Relaxed structures from a DFT study of the aqueous cleavage of the B-F bond of [B(OH)3-F]⁻ by water; 3 further explicit waters

They can include metastable forms and fragments. Learned potentials proposed many of the starting structures.

The reactants' complex (1 B, 1 F, 11 H and 7 O atoms, charge -1, singlet), relaxed in B3LYP-D4 in a continuum of water:
20
pbc="F F F"
O 1.581 1.572 0.225
B 1.428 0.833 -1.029
O 1.704 -0.588 -0.819
O 0.074 1.011 -1.556
F 2.384 1.359 -2.001
O 0.033 0.521 2.246
O -1.96 0.889 0.256
O -2.469 -1.794 0.098
O 0.194 -2.013 0.997
H 1.426 2.519 0.094
H 2.627 -0.727 -0.563
H -0.061 0.493 -2.363
H 0.072 -0.426 1.983
H 0.625 0.954 1.582
H -1.267 0.959 -0.449
H -1.42 0.838 1.076
H -2.595 -2.029 -0.833
H -2.375 -0.805 0.103
H 0.72 -1.533 0.31
H -0.722 -2.034 0.642

The products' complex (1 B, 1 F, 11 H and 7 O atoms, charge -1, singlet), relaxed in B3LYP-D4 in a continuum of water:
20
pbc="F F F"
O 0.117 -0.779 2.429
B -0.408 -0.693 1.086
O -0.823 0.663 0.77
O -1.478 -1.64 0.85
F 2.727 0.32 0.271
O 1.374 2.406 0.953
O 0.786 -1.109 0.122
O -1.8 0.895 -1.718
O -0.131 -1.138 -2.404
H 0.408 -1.678 2.637
H -0.094 1.312 0.884
H -1.886 -1.506 -0.017
H 1.976 1.641 0.72
H 1.586 2.626 1.872
H 0.502 -1.141 -0.835
H 1.644 -0.485 0.185
H -1.492 0.848 -0.769
H -2.742 0.672 -1.692
H 0.512 -0.821 -3.056
H -0.778 -0.395 -2.289

An intermediate (1 B, 1 F, 11 H and 7 O atoms, charge -1, singlet), relaxed in B3LYP-D4 in a continuum of water:
20
pbc="F F F"
O 1.952 -2.682 -1.157
B 0.822 -1.92 -0.925
O 0.144 -1.388 -1.982
O 0.484 -1.763 0.397
F -1.61 0.406 -1.508
O 1.439 0.926 1.165
O -0.821 1.25 2.711
O 0.227 2.15 -0.973
O -1.892 -0.587 0.874
H 2.173 -2.734 -2.099
H -0.577 -0.722 -1.769
H -0.408 -1.35 0.565
H 1.07 1.374 0.362
H 1.311 -0.024 0.982
H -1.127 2.163 2.602
H 0.04 1.209 2.224
H 0.785 2.218 -1.762
H -0.496 1.503 -1.219
H -1.886 -0.132 -0.012
H -1.63 0.102 1.525
